Relaxed structures from a DFT study of these cases:
- Al in place of one Ni atom 0.7 Å below the Si-terminated NiSi2(111) surface
- Al in place of one Ni atom 3.8 Å below the Si-terminated NiSi2(111) surface

They can include metastable forms, forms that only their symmetry keeps from distorting, and reference structures, such as a clean host or a free molecule. Many lattices were held, and may come from another functional. Learned potentials proposed many of the starting structures, and made any amorphous part.

A slab (1 Al, 15 Ni and 32 Si atoms), relaxed in rev-vdW-DF2 with the first 16 atoms held:
48
Lattice="7.6835 0 0 -3.8417 6.6541 0 0 0 24.5" pbc="T T F"
Si 0 2.218 5.5
Si 3.842 2.218 5.5
Si -1.921 5.545 5.5
Si 1.921 5.545 5.5
Ni 1.921 1.109 6.284
Ni 5.763 1.109 6.284
Ni 0 4.436 6.284
Ni 3.842 4.436 6.284
Si 0 0 7.068
Si 3.842 0 7.068
Si -1.921 3.327 7.068
Si 1.921 3.327 7.068
Si 1.921 1.109 8.637
Si 5.763 1.109 8.637
Si 0 4.436 8.637
Si 3.842 4.436 8.637
Ni 0 0 9.441
Ni 3.847 0.001 9.415
Ni 1.919 3.322 9.415
Ni 5.759 3.331 9.415
Si -0.006 2.227 10.23
Si 3.842 2.218 10.207
Si -1.91 5.546 10.23
Si 1.916 5.536 10.231
Si 0 0 11.804
Si -1.918 3.34 11.775
Si 1.908 3.323 11.776
Si 0.01 6.645 11.776
Ni 3.842 2.218 12.525
Ni -0.019 2.239 12.579
Ni 1.911 5.518 12.579
Ni -1.894 5.551 12.579
Si 1.907 1.134 13.33
Si 5.748 1.085 13.33
Si 3.869 4.436 13.329
Si -0.001 4.436 13.522
Si 3.842 2.219 14.859
Si -0.116 2.227 14.98
Si 1.972 5.442 14.98
Si -1.856 5.643 14.98
Ni 5.671 0.994 15.621
Ni 1.866 1.247 15.621
Ni 3.988 4.416 15.62
Si -0.001 0.001 16.46
Al 0 4.438 16.474
Si 3.701 0.265 16.627
Si 5.605 3.075 16.626
Si 2.218 3.318 16.626

A slab (1 Al, 15 Ni and 32 Si atoms), relaxed in rev-vdW-DF2 with the first 16 atoms held:
48
Lattice="7.6835 0 0 -3.8417 6.6541 0 0 0 24.5" pbc="T T F"
Si 0 2.218 5.5
Si 3.842 2.218 5.5
Si -1.921 5.545 5.5
Si 1.921 5.545 5.5
Ni 1.921 1.109 6.284
Ni 5.763 1.109 6.284
Ni 0 4.436 6.284
Ni 3.842 4.436 6.284
Si 0 0 7.068
Si 3.842 0 7.068
Si -1.921 3.327 7.068
Si 1.921 3.327 7.068
Si 1.921 1.109 8.637
Si 5.763 1.109 8.637
Si 0 4.436 8.637
Si 3.842 4.436 8.637
Ni 0 0 9.444
Ni 3.837 0.001 9.414
Ni -1.919 3.323 9.414
Ni 1.924 3.33 9.414
Si 0.005 2.228 10.229
Si 3.842 2.218 10.202
Si -1.915 5.536 10.229
Si 1.91 5.545 10.229
Si 0 0 11.806
Si -1.908 3.323 11.775
Si 1.918 3.34 11.775
Si -0.01 6.645 11.775
Ni 3.842 2.218 12.515
Ni 0.018 2.241 12.579
Ni -1.91 5.519 12.578
Ni 1.893 5.549 12.578
Si 1.934 1.089 13.326
Si 5.774 1.131 13.326
Si 3.817 4.435 13.326
Si 0 4.436 13.532
Si 3.842 2.218 14.851
Si 0.102 2.231 14.983
Si -1.96 5.45 14.983
Si 1.859 5.627 14.983
Ni 2.003 1.009 15.614
Ni 5.808 1.23 15.614
Ni 3.714 4.415 15.614
Si 7.683 -0.001 16.455
Al 0 4.436 16.504
Si 3.965 0.265 16.627
Si 2.089 3.088 16.626
Si 5.472 3.301 16.626

A slab (1 Al, 15 Ni and 32 Si atoms), relaxed in rev-vdW-DF2 with the first 16 atoms held:
48
Lattice="7.6835 0 0 -3.8417 6.6541 0 0 0 24.5" pbc="T T F"
Si 0 2.218 5.5
Si 3.842 2.218 5.5
Si -1.921 5.545 5.5
Si 1.921 5.545 5.5
Ni 1.921 1.109 6.284
Ni 5.763 1.109 6.284
Ni 0 4.436 6.284
Ni 3.842 4.436 6.284
Si 0 0 7.068
Si 3.842 0 7.068
Si -1.921 3.327 7.068
Si 1.921 3.327 7.068
Si 1.921 1.109 8.637
Si 5.763 1.109 8.637
Si 0 4.436 8.637
Si 3.842 4.436 8.637
Ni 3.859 0.01 9.425
Ni 7.666 0.01 9.425
Ni 1.921 3.327 9.442
Ni 5.763 3.306 9.426
Si -1.921 5.545 10.185
Si 0.01 2.224 10.273
Si 3.832 2.224 10.273
Si 1.922 5.535 10.272
Si 3.927 0.049 11.781
Si 7.604 0.052 11.781
Si 5.763 3.233 11.781
Si 1.923 3.33 11.81
Ni 0.01 2.226 12.666
Ni 3.835 2.223 12.665
Al -1.918 5.548 12.705
Ni 1.925 5.54 12.663
Si 5.765 1.113 13.461
Si 0.111 4.379 13.549
Si 3.738 4.377 13.545
Si 1.922 1.235 13.554
Si 0.001 2.225 15.09
Si 3.851 2.225 15.088
Si 1.926 5.56 15.086
Si -1.914 5.559 15.233
Ni 5.768 1.119 15.781
Ni 1.927 1.143 15.876
Ni 0.024 4.437 15.87
Ni 3.83 4.437 15.866
Si 3.867 0.022 16.562
Si 7.669 0.022 16.56
Si 1.927 3.34 16.577
Si 5.768 3.315 16.557

A slab (1 Al, 15 Ni and 32 Si atoms), relaxed in rev-vdW-DF2 with the first 16 atoms held:
48
Lattice="7.6835 0 0 -3.8417 6.6541 0 0 0 24.5" pbc="T T F"
Si 0 2.218 5.5
Si 3.842 2.218 5.5
Si -1.921 5.545 5.5
Si 1.921 5.545 5.5
Ni 1.921 1.109 6.284
Ni 5.763 1.109 6.284
Ni 0 4.436 6.284
Ni 3.842 4.436 6.284
Si 0 0 7.068
Si 3.842 0 7.068
Si -1.921 3.327 7.068
Si 1.921 3.327 7.068
Si 1.921 1.109 8.637
Si 5.763 1.109 8.637
Si 0 4.436 8.637
Si 3.842 4.436 8.637
Ni -1.921 3.335 9.399
Ni 1.921 3.326 9.412
Ni -3.833 6.649 9.412
Ni -0.008 6.649 9.411
Si -0.019 2.211 10.202
Si 3.86 2.211 10.202
Si 1.921 5.562 10.207
Si -1.921 5.544 10.334
Si 1.921 3.327 11.773
Si -1.922 3.442 11.779
Si -3.758 6.608 11.792
Si -0.083 6.605 11.792
Ni -0.033 2.22 12.538
Ni 3.872 2.215 12.537
Ni 1.923 5.56 12.549
Si 1.919 1.084 13.2
Si -0.036 4.459 13.234
Si 3.879 4.456 13.233
Si 5.762 1.102 13.38
Al -1.921 5.557 14.557
Si -0.015 2.221 14.913
Si 3.857 2.22 14.913
Si 1.92 5.518 14.929
Ni 1.921 1.139 15.511
Ni -0.021 4.431 15.569
Ni 3.861 4.43 15.567
Ni 5.763 1.068 15.746
Si 0.006 0.007 16.352
Si 3.836 0.008 16.354
Si 5.762 3.241 16.399
Si 1.921 3.328 16.382
Si -1.92 5.448 17.388
